Relaxed surfaces of TlNbO3 (P4mm)

Miller indices refer to the conventional cell with roughly a = 3.9 Å, c = 5.3 Å. A slab's termination, or an adsorbate's site, needn't be the most stable one. Unless it was free, the lattice is the bulk crystal's, which may come from another functional.

A (001) slab (6 Nb, 18 O and 6 Tl atoms), relaxed in r2SCAN+rVV10 with the first 12 atoms held:
30
Lattice="3.8741 0 0 0 7.7482 0 0 0 29.9444" pbc="T T F"
Tl 0 0 12.445
Tl 0 3.874 12.445
O 1.937 0 14.484
O 0 1.937 14.484
O 1.937 3.874 14.484
O 0 5.811 14.484
Nb 1.937 1.937 14.934
Nb 1.937 5.811 14.934
O 1.937 1.937 16.709
O 1.937 5.811 16.709
Tl 0 0 17.5
Tl 0 3.874 17.5
Tl 0 0 7.438
O 1.937 0 9.066
O 0 1.88 9.21
O 0 5.868 9.21
O 1.937 3.874 9.337
Nb 1.937 1.969 9.7
Nb 1.937 5.779 9.7
O 1.937 1.89 11.459
O 1.937 5.858 11.459
O 1.937 3.874 19.351
O 0 1.955 19.462
O 0 5.793 19.462
O 1.937 0 19.564
Nb 1.937 1.959 19.946
Nb 1.937 5.79 19.946
O 1.937 2.2 21.69
O 1.937 5.548 21.69
Tl 0 3.874 22.659

A (101) slab (10 Nb, 30 O and 10 Tl atoms), relaxed in r2SCAN+rVV10 with the first 22 atoms held:
50
Lattice="6.3686 0 0 0 7.7482 0 0 0 30.1544" pbc="T T F"
O 4.385 0 12.002
O 4.385 3.874 12.002
Tl 1.588 0 12.299
Nb 4.742 1.937 12.276
Tl 1.588 3.874 12.299
Nb 4.742 5.811 12.276
O 6.151 1.937 13.356
O 6.151 5.811 13.356
O 3.206 1.937 13.54
O 3.206 5.811 13.54
O 2.028 0 15.077
O 2.028 3.874 15.077
Tl 5.6 0 15.374
Nb 2.385 1.937 15.351
Tl 5.6 3.874 15.374
Nb 2.385 5.811 15.351
O 3.794 1.937 16.431
O 3.794 5.811 16.431
O 0.85 1.937 16.615
O 0.85 5.811 16.615
O 6.04 0 18.152
O 6.04 3.874 18.152
O 0.061 5.811 7.519
O 1.003 0.22 8.902
O 1.003 3.654 8.902
Tl 4.079 3.927 8.928
Tl 4.079 7.696 8.928
Nb 0.775 5.811 9.098
O 2.635 5.811 9.525
Nb 1.077 1.937 9.644
O 5.737 5.811 10.461
O 2.658 1.937 10.574
O 5.857 1.937 10.626
Tl 3.069 0.089 18.339
Tl 3.069 3.785 18.339
Nb 0.06 5.811 18.433
Nb 6.251 1.937 18.518
O 4.618 1.937 19.505
O 1.416 5.811 19.582
O 4.826 5.811 19.615
O 1.209 1.937 19.715
O 3.121 3.925 21.007
O 3.121 7.698 21.007
Nb 3.632 5.811 21.07
Nb 3.418 1.937 21.406
Tl 0.377 0.095 22.103
Tl 0.377 3.779 22.103
O 4.922 1.937 22.372
O 4.603 5.811 22.501
O 2.036 1.937 22.575
